Relaxed structures from a DFT study of these cases:
- MoO2Cl2 adsorbed on a full inhibitor layer of butylphosphonic acid (bound by BuPO3H2 → PC4H10O3* + ½ H2; 5.6 per nm²) on bare TiN(100)
- the reaction [C4H9O3P]H* + MoO2Cl2 → [C4H9O3P]MoOCl2(OH)* at a full inhibitor layer of butylphosphonic acid (bound by BuPO3H2 → PC4H10O3* + ½ H2; 5.6 per nm²) on bare TiN(100)
- the reaction MoO2Cl2 → MoO2Cl* + Cl* at a full inhibitor layer of butylphosphonic acid (bound by BuPO3H2 → PC4H10O3* + ½ H2; 5.6 per nm²) on bare TiN(100)
- MoO2Cl2 adsorbed on a full inhibitor layer of butylphosphonic acid (bound by BuPO3H2 → PC4H10O3* + ½ H2; 5.6 per nm²), less one molecule per cell, on bare TiN(100)
- the reaction [C4H9O3P]H* + MoO2Cl2 → [C4H9O3P]MoO2Cl* + HCl at a full inhibitor layer of butylphosphonic acid (bound by BuPO3H2 → PC4H10O3* + ½ H2; 5.6 per nm²), less one molecule per cell, on bare TiN(100)
- the reaction MoO2Cl2 → MoO2Cl* + Cl* at a full inhibitor layer of butylphosphonic acid (bound by BuPO3H2 → PC4H10O3* + ½ H2; 5.6 per nm²), less one molecule per cell, on bare TiN(100)

They can include metastable forms and reference structures, such as a clean host or a free molecule. Learned potentials proposed many of the starting structures, and made any amorphous part.

A slab (C36Cl2H90MoN80O29P9Ti80), relaxed in r2SCAN+rVV10 with the first 80 atoms held:
327
Lattice="13.3585 0 0 0 13.3585 0 0 0 30" pbc="T T F"
N 0 0 6
N 6.679 0 6
Ti 4.676 0.668 6
Ti 11.355 0.668 6
N 2.672 1.336 6
N 9.351 1.336 6
Ti 0.668 2.004 6
Ti 7.347 2.004 6
N 5.343 2.672 6
N 12.023 2.672 6
Ti 3.34 3.34 6
Ti 10.019 3.34 6
N 1.336 4.008 6
N 8.015 4.008 6
Ti 6.011 4.676 6
Ti 12.691 4.676 6
N 4.008 5.343 6
N 10.687 5.343 6
Ti 2.004 6.011 6
Ti 8.683 6.011 6
N 0 6.679 6
N 6.679 6.679 6
Ti 4.676 7.347 6
Ti 11.355 7.347 6
N 2.672 8.015 6
N 9.351 8.015 6
Ti 0.668 8.683 6
Ti 7.347 8.683 6
N 5.343 9.351 6
N 12.023 9.351 6
Ti 3.34 10.019 6
Ti 10.019 10.019 6
N 1.336 10.687 6
N 8.015 10.687 6
Ti 6.011 11.355 6
Ti 12.691 11.355 6
N 4.008 12.023 6
N 10.687 12.023 6
Ti 2.004 12.691 6
Ti 8.683 12.691 6
Ti 0 0 8.112
Ti 6.679 0 8.112
N 4.676 0.668 8.112
N 11.355 0.668 8.112
Ti 2.672 1.336 8.112
Ti 9.351 1.336 8.112
N 0.668 2.004 8.112
N 7.347 2.004 8.112
Ti 5.343 2.672 8.112
Ti 12.023 2.672 8.112
N 3.34 3.34 8.112
N 10.019 3.34 8.112
Ti 1.336 4.008 8.112
Ti 8.015 4.008 8.112
N 6.011 4.676 8.112
N 12.691 4.676 8.112
Ti 4.008 5.343 8.112
Ti 10.687 5.343 8.112
N 2.004 6.011 8.112
N 8.683 6.011 8.112
Ti 0 6.679 8.112
Ti 6.679 6.679 8.112
N 4.676 7.347 8.112
N 11.355 7.347 8.112
Ti 2.672 8.015 8.112
Ti 9.351 8.015 8.112
N 0.668 8.683 8.112
N 7.347 8.683 8.112
Ti 5.343 9.351 8.112
Ti 12.023 9.351 8.112
N 3.34 10.019 8.112
N 10.019 10.019 8.112
Ti 1.336 10.687 8.112
Ti 8.015 10.687 8.112
N 6.011 11.355 8.112
N 12.691 11.355 8.112
Ti 4.008 12.023 8.112
Ti 10.687 12.023 8.112
N 2.004 12.691 8.112
N 8.683 12.691 8.112
Ti 4.677 0.675 10.234
Ti 11.355 0.662 10.225
Ti 0.667 2.008 10.23
Ti 7.353 2.006 10.224
Ti 3.338 3.335 10.225
Ti 10.02 3.341 10.223
N 8.013 4.004 10.249
Ti 6.001 4.658 10.222
Ti 12.685 4.674 10.226
N 4.001 5.343 10.247
N 10.69 5.345 10.249
Ti 1.993 6.016 10.236
Ti 8.695 5.985 10.211
N 6.679 6.68 10.233
Ti 11.376 7.347 10.221
Ti 4.656 7.352 10.216
N 9.351 8.016 10.234
Ti 0.677 8.683 10.227
Ti 7.334 8.713 10.217
Ti 3.349 10.023 10.238
Ti 10.026 10.039 10.215
Ti 6.015 11.351 10.225
Ti 12.693 11.36 10.229
Ti 2.008 12.688 10.226
Ti 8.678 12.686 10.23
N 0.003 0.003 10.259
N 6.68 0.001 10.26
N 2.671 1.335 10.26
N 9.353 1.334 10.26
N 5.345 2.668 10.259
N 12.022 2.67 10.26
N 1.335 4.011 10.258
N 0.001 6.679 10.263
N 2.67 8.019 10.261
N 5.34 9.351 10.256
N 12.027 9.354 10.253
N 1.339 10.687 10.261
N 8.018 10.69 10.263
N 4.013 12.026 10.263
N 10.688 12.027 10.258
Ti 6.683 6.679 12.21
Ti 9.344 8.013 12.21
N 4.671 0.689 12.309
N 11.361 0.65 12.285
N 0.658 2.022 12.305
N 7.355 1.992 12.289
N 3.345 3.328 12.291
N 10.009 3.356 12.292
N 6.004 4.701 12.301
N 12.691 4.663 12.291
Ti 4 5.344 12.336
N 1.992 6.031 12.321
N 8.674 6.028 12.328
N 4.69 7.326 12.283
N 11.331 7.369 12.298
N 0.673 8.667 12.289
N 7.359 8.668 12.34
N 3.344 10.034 12.325
N 10.025 9.993 12.279
N 6.024 11.333 12.286
N 12.685 11.372 12.302
N 2.014 12.675 12.288
N 8.677 12.704 12.303
Ti -0.001 0.002 12.366
Ti 6.692 0.001 12.384
Ti 2.68 1.342 12.386
Ti 9.348 1.343 12.373
Ti 5.353 2.683 12.37
Ti 12.025 2.674 12.389
Ti 1.329 4.016 12.359
Ti 8.022 4.023 12.375
Ti 10.668 5.349 12.358
Ti 13.349 6.684 12.401
Ti 2.681 8.018 12.372
Ti 5.365 9.339 12.388
Ti 12.025 9.358 12.351
Ti 1.347 10.686 12.385
Ti 8.011 10.667 12.416
Ti 4.012 12.025 12.373
Ti 10.687 12.019 12.395
O 7.88 3.937 14.341
O 6.52 13.241 14.348
O 0.203 0.096 14.443
O 2.488 1.22 14.356
O 9.545 1.426 14.432
O 11.831 2.541 14.352
O 1.517 4.122 14.442
O 3.817 5.223 14.385
O 10.797 5.419 14.407
O 13.06 6.606 14.373
O 5.251 9.155 14.376
O 12.22 9.467 14.427
O 1.16 10.555 14.355
O 8.232 10.714 14.407
O 10.507 11.863 14.353
O 4.227 12.144 14.449
O 5.579 2.831 14.456
O 2.928 8.096 14.463
H 5.165 5.18 15.125
P 1.306 0.828 15.231
P 10.648 2.149 15.231
P 6.657 3.656 15.196
P 2.595 4.857 15.244
P 11.825 6.247 15.195
H 11.5 8.36 15.194
P 4.04 8.833 15.24
P 13.332 10.175 15.227
P 9.307 11.448 15.208
P 5.34 12.872 15.234
H 8.886 0.188 15.278
H 4.983 1.627 15.303
H 0.852 2.916 15.297
H 10.148 4.23 15.301
H 2.263 6.971 15.285
H 3.629 10.945 15.263
H 12.921 12.269 15.305
O 6.026 5.031 15.626
O 11.109 7.559 15.673
O 4.801 0.832 15.888
O 0.739 2.128 15.9
O 10.093 3.443 15.911
O 2.041 6.175 15.869
O 3.471 10.15 15.86
O 12.781 11.476 15.902
O 8.752 12.758 15.873
H 11.286 0.141 16.293
H 3.287 2.877 16.319
H 12.607 4.357 16.295
H 0.614 8.153 16.252
H 9.944 9.441 16.28
H 6.04 10.885 16.287
H 1.98 12.195 16.303
H 7.469 1.818 16.353
H 4.791 6.888 16.378
C 11.166 1.172 16.633
C 12.381 5.37 16.649
C 0.485 9.176 16.615
C 9.818 10.473 16.613
C 5.864 11.905 16.642
C 1.844 13.226 16.64
C 7.19 2.826 16.684
C 3.138 3.906 16.655
C 4.579 7.916 16.678
H 2.837 0.262 16.868
H 12.161 1.551 16.876
H 4.125 4.307 16.903
H 13.347 5.83 16.876
H 5.552 8.354 16.928
H 1.481 9.554 16.86
H 10.808 10.858 16.872
H 6.842 12.32 16.888
H 8.122 3.319 16.967
H 9.264 0.886 17.632
H 5.263 2.4 17.595
H 2.672 7.567 17.634
H 11.972 8.79 17.643
H 7.959 10.021 17.626
H 3.974 11.546 17.648
H 1.25 3.592 17.659
H 10.534 4.921 17.715
H 13.316 12.924 17.666
C 8.908 10.523 17.84
C 10.266 1.243 17.869
C 6.25 2.758 17.886
C 2.248 3.961 17.895
C 11.534 5.306 17.924
C 3.657 7.952 17.897
C 12.955 9.214 17.861
C 4.965 11.938 17.88
C 0.962 13.284 17.89
Cl 7.75 6.791 18.048
H 8.671 11.564 18.083
H 0.863 0.965 18.22
H 10.166 2.284 18.192
H 2.138 5.002 18.218
H 3.519 8.991 18.218
H 12.794 10.255 18.163
H 4.833 12.976 18.203
H 6.127 3.763 18.305
H 11.412 6.31 18.344
H 12.435 3.432 18.422
H 6.943 0.826 18.505
H 1.714 11.422 18.649
H 11.017 12.746 18.646
H 3.028 2.114 18.661
H 4.453 6.12 18.69
H 0.424 7.416 18.694
H 5.765 10.105 18.667
H 9.835 8.833 18.793
C 6.824 1.825 18.947
C 12.252 4.394 18.92
C 10.837 0.408 19.009
C 2.839 3.131 19.029
C 4.227 7.134 19.048
C 0.239 8.45 19.012
C 9.574 9.866 19.044
C 5.573 11.127 19.018
C 1.554 12.444 19.015
H 13.243 4.817 19.118
H 7.826 2.168 19.214
H 1.226 8.881 19.213
H 10.523 10.378 19.246
H 11.819 0.807 19.288
H 3.818 3.538 19.3
H 5.186 7.564 19.349
H 6.553 11.544 19.27
H 2.546 12.831 19.27
H 4.974 1.353 19.988
H 0.982 2.62 20.028
H 2.335 6.621 19.983
H 13.057 11.984 20.042
H 8.958 13.294 19.979
H 10.544 3.728 20.081
H 11.792 7.987 20.134
H 7.759 9.373 20.126
H 3.73 10.63 20.052
C 9.931 0.366 20.23
C 5.976 1.732 20.206
C 11.539 4.15 20.237
O 8.191 4.434 20.234
Mo 8.206 6.128 20.184
C 1.95 3.07 20.261
C 3.299 7.061 20.251
C 12.765 8.457 20.284
C 8.709 9.889 20.294
C 4.704 11.078 20.266
C 0.681 12.408 20.261
H 9.755 1.369 20.626
O 9.713 6.75 20.636
H 12.591 9.478 20.632
H 8.474 10.913 20.594
H 0.524 0.055 20.662
H 5.87 2.714 20.674
H 1.759 4.069 20.662
H 3.103 8.057 20.658
H 4.527 12.08 20.663
H 11.418 5.074 20.802
H 6.434 1.065 20.939
H 12.105 3.448 20.855
H 3.736 6.458 21.049
H 1.139 11.804 21.048
H 10.368 13.12 21.028
H 2.414 2.478 21.053
H 13.272 7.917 21.087
H 9.211 9.398 21.129
H 5.179 10.486 21.051
Cl 6.626 6.925 21.618

A slab (C36Cl2H90MoN80O29P9Ti80), relaxed in r2SCAN+rVV10 with the first 80 atoms held:
327
Lattice="13.3585 0 0 0 13.3585 0 0 0 30" pbc="T T F"
N 0 0 6
N 6.679 0 6
Ti 4.676 0.668 6
Ti 11.355 0.668 6
N 2.672 1.336 6
N 9.351 1.336 6
Ti 0.668 2.004 6
Ti 7.347 2.004 6
N 5.343 2.672 6
N 12.023 2.672 6
Ti 3.34 3.34 6
Ti 10.019 3.34 6
N 1.336 4.008 6
N 8.015 4.008 6
Ti 6.011 4.676 6
Ti 12.691 4.676 6
N 4.008 5.343 6
N 10.687 5.343 6
Ti 2.004 6.011 6
Ti 8.683 6.011 6
N 0 6.679 6
N 6.679 6.679 6
Ti 4.676 7.347 6
Ti 11.355 7.347 6
N 2.672 8.015 6
N 9.351 8.015 6
Ti 0.668 8.683 6
Ti 7.347 8.683 6
N 5.343 9.351 6
N 12.023 9.351 6
Ti 3.34 10.019 6
Ti 10.019 10.019 6
N 1.336 10.687 6
N 8.015 10.687 6
Ti 6.011 11.355 6
Ti 12.691 11.355 6
N 4.008 12.023 6
N 10.687 12.023 6
Ti 2.004 12.691 6
Ti 8.683 12.691 6
Ti 0 0 8.112
Ti 6.679 0 8.112
N 4.676 0.668 8.112
N 11.355 0.668 8.112
Ti 2.672 1.336 8.112
Ti 9.351 1.336 8.112
N 0.668 2.004 8.112
N 7.347 2.004 8.112
Ti 5.343 2.672 8.112
Ti 12.023 2.672 8.112
N 3.34 3.34 8.112
N 10.019 3.34 8.112
Ti 1.336 4.008 8.112
Ti 8.015 4.008 8.112
N 6.011 4.676 8.112
N 12.691 4.676 8.112
Ti 4.008 5.343 8.112
Ti 10.687 5.343 8.112
N 2.004 6.011 8.112
N 8.683 6.011 8.112
Ti 0 6.679 8.112
Ti 6.679 6.679 8.112
N 4.676 7.347 8.112
N 11.355 7.347 8.112
Ti 2.672 8.015 8.112
Ti 9.351 8.015 8.112
N 0.668 8.683 8.112
N 7.347 8.683 8.112
Ti 5.343 9.351 8.112
Ti 12.023 9.351 8.112
N 3.34 10.019 8.112
N 10.019 10.019 8.112
Ti 1.336 10.687 8.112
Ti 8.015 10.687 8.112
N 6.011 11.355 8.112
N 12.691 11.355 8.112
Ti 4.008 12.023 8.112
Ti 10.687 12.023 8.112
N 2.004 12.691 8.112
N 8.683 12.691 8.112
Ti 4.676 0.674 10.235
Ti 11.354 0.662 10.225
Ti 0.666 2.007 10.23
Ti 7.352 2.005 10.225
Ti 3.337 3.334 10.225
Ti 10.019 3.34 10.223
Ti 6 4.658 10.222
Ti 12.685 4.672 10.225
N 4.002 5.343 10.249
N 10.69 5.344 10.247
Ti 1.995 6.015 10.235
Ti 8.694 5.985 10.211
N 6.679 6.68 10.232
Ti 11.376 7.347 10.22
Ti 4.657 7.351 10.216
N 9.351 8.015 10.233
Ti 0.679 8.684 10.226
Ti 7.334 8.712 10.216
Ti 3.349 10.023 10.238
Ti 10.027 10.038 10.214
Ti 6.015 11.352 10.225
Ti 12.694 11.359 10.228
Ti 2.007 12.687 10.227
Ti 8.678 12.686 10.23
N 0.003 0.002 10.259
N 6.679 0.001 10.26
N 2.67 1.334 10.261
N 9.352 1.333 10.261
N 5.344 2.668 10.258
N 12.021 2.669 10.26
N 1.334 4.01 10.258
N 8.013 4.003 10.25
N 0.003 6.679 10.26
N 2.671 8.018 10.261
N 5.341 9.351 10.255
N 12.028 9.353 10.251
N 1.34 10.686 10.262
N 8.018 10.69 10.262
N 4.012 12.025 10.264
N 10.688 12.027 10.257
Ti 6.683 6.678 12.21
Ti 9.345 8.012 12.209
N 4.669 0.688 12.31
N 11.36 0.65 12.285
N 0.656 2.022 12.306
N 7.354 1.991 12.29
N 3.343 3.327 12.293
N 10.007 3.355 12.293
N 6.003 4.7 12.303
N 12.691 4.661 12.287
Ti 3.998 5.342 12.34
N 1.994 6.03 12.322
N 8.674 6.027 12.331
N 4.691 7.325 12.285
N 11.332 7.368 12.296
N 0.676 8.667 12.289
N 7.361 8.668 12.34
Ti 12.026 9.357 12.348
N 3.344 10.034 12.326
N 10.028 9.992 12.278
N 6.025 11.333 12.287
N 12.686 11.371 12.302
N 2.013 12.674 12.289
N 8.677 12.704 12.304
Ti 6.69 0 12.387
Ti 13.356 0 12.37
Ti 2.678 1.341 12.389
Ti 9.346 1.34 12.376
Ti 5.35 2.683 12.368
Ti 12.023 2.672 12.392
Ti 1.327 4.015 12.361
Ti 8.021 4.022 12.378
Ti 10.668 5.348 12.353
Ti 13.354 6.685 12.391
Ti 2.685 8.019 12.375
Ti 5.369 9.34 12.387
Ti 1.346 10.686 12.388
Ti 8.014 10.668 12.414
Ti 4.01 12.023 12.375
Ti 10.69 12.019 12.39
O 7.869 3.93 14.347
O 0.19 0.088 14.445
O 2.473 1.215 14.357
O 9.539 1.416 14.437
O 11.822 2.536 14.356
O 1.503 4.126 14.445
O 3.809 5.213 14.396
O 10.809 5.409 14.395
O 13.076 6.599 14.36
O 5.263 9.162 14.374
O 12.229 9.46 14.42
O 1.158 10.562 14.366
O 8.25 10.714 14.4
O 10.521 11.875 14.354
O 6.512 13.245 14.353
O 5.565 2.829 14.451
O 2.944 8.099 14.468
O 4.222 12.137 14.451
H 5.154 5.169 15.139
P 1.293 0.82 15.232
P 10.636 2.15 15.234
P 6.644 3.646 15.199
P 2.578 4.86 15.25
P 11.839 6.24 15.175
H 11.523 8.349 15.157
P 4.06 8.829 15.245
P 13.331 10.169 15.233
P 9.327 11.442 15.204
P 5.325 12.881 15.234
H 8.88 0.172 15.306
H 4.956 1.637 15.287
H 0.837 2.908 15.301
H 10.139 4.231 15.288
H 2.267 6.979 15.285
H 3.634 10.935 15.283
H 12.881 12.25 15.325
O 6.016 5.019 15.638
O 11.12 7.555 15.642
O 4.771 0.841 15.872
O 0.727 2.121 15.903
O 10.074 3.448 15.901
O 2.034 6.186 15.867
O 3.492 10.139 15.882
O 12.759 11.455 15.92
O 8.763 12.737 15.896
H 0.611 8.139 16.238
H 10.277 9.535 16.213
H 11.27 0.157 16.344
H 12.564 4.347 16.329
H 4.803 6.866 16.347
H 6.064 10.923 16.306
H 1.968 12.187 16.303
H 7.443 1.803 16.376
H 3.236 2.88 16.353
C 12.366 5.377 16.644
C 0.488 9.158 16.613
C 9.804 10.436 16.595
C 1.83 13.217 16.642
C 11.15 1.197 16.656
C 7.161 2.814 16.693
C 3.092 3.914 16.676
C 4.62 7.893 16.663
C 5.862 11.94 16.652
H 2.822 0.253 16.873
H 12.146 1.581 16.89
H 4.079 4.307 16.938
H 13.337 5.816 16.889
H 5.608 8.31 16.895
H 7.936 9.431 16.914
H 1.489 9.527 16.854
H 6.832 12.386 16.882
H 8.089 3.311 16.984
H 10.563 11.004 17.138
C 8.623 10.059 17.49
H 5.253 2.307 17.598
H 10.45 5.051 17.613
H 9.263 0.899 17.68
H 1.178 3.64 17.657
H 2.734 7.559 17.667
H 11.973 8.792 17.651
H 3.993 11.553 17.682
H 13.297 12.921 17.665
H 8.076 10.962 17.766
C 10.253 1.306 17.892
C 6.201 2.764 17.881
C 2.181 3.991 17.904
C 11.452 5.4 17.867
C 3.733 7.926 17.908
C 12.971 9.183 17.868
C 4.981 11.959 17.902
C 0.945 13.273 17.891
H 0.853 0.953 18.227
H 10.116 2.359 18.153
H 5.989 3.784 18.218
H 2.087 5.034 18.223
H 11.343 6.427 18.232
H 3.62 8.961 18.249
H 12.841 10.218 18.202
H 4.837 12.995 18.227
H 12.212 3.515 18.545
H 9.635 8.459 18.531
H 0.418 7.34 18.624
H 1.683 11.401 18.642
H 7.076 0.966 18.658
H 2.913 2.131 18.687
Cl 7.853 5.879 18.699
H 4.49 6.059 18.651
H 5.818 10.136 18.681
C 9.034 9.344 18.773
H 11.031 12.876 18.79
C 6.817 1.967 19.027
C 2.742 3.154 19.047
C 12.038 4.516 18.963
C 4.329 7.079 19.025
C 0.247 8.362 18.986
C 5.606 11.152 19.038
C 1.53 12.423 19.013
C 10.856 0.562 19.076
H 13.026 4.899 19.242
H 1.24 8.769 19.206
H 11.843 0.983 19.3
H 7.762 2.436 19.322
H 3.727 3.542 19.325
H 5.321 7.465 19.276
H 8.122 8.972 19.253
H 6.578 11.586 19.301
H 2.525 12.801 19.27
H 10.73 10.578 19.36
C 9.771 10.24 19.757
H 10.167 4.03 19.938
H 4.973 1.334 19.983
H 0.859 2.702 20.029
H 3.757 10.637 20.049
H 9.175 11.127 19.988
H 13.027 11.977 20.038
H 8.997 0.179 20.126
H 2.478 6.625 20.067
H 11.775 7.92 20.078
C 5.908 1.841 20.239
C 11.16 4.411 20.197
C 9.982 0.611 20.321
C 1.839 3.123 20.271
C 3.467 7.041 20.277
C 12.773 8.325 20.258
C 4.728 11.083 20.279
C 0.657 12.39 20.258
H 5.654 2.823 20.645
H 0.51 0.036 20.663
H 9.829 1.64 20.655
H 1.676 4.129 20.666
H 11.03 5.386 20.671
H 3.324 8.046 20.685
H 12.647 9.328 20.673
H 9.97 9.712 20.69
H 4.545 12.08 20.688
H 11.589 3.735 20.94
Mo 8.008 6.428 20.914
H 6.391 1.273 21.037
H 13.248 7.707 21.023
H 1.107 11.778 21.042
H 10.432 0.054 21.144
H 2.276 2.519 21.069
H 3.933 6.437 21.057
H 5.196 10.479 21.058
O 9.468 7.216 21.246
O 6.697 7.411 21.334
Cl 7.883 4.448 22.032
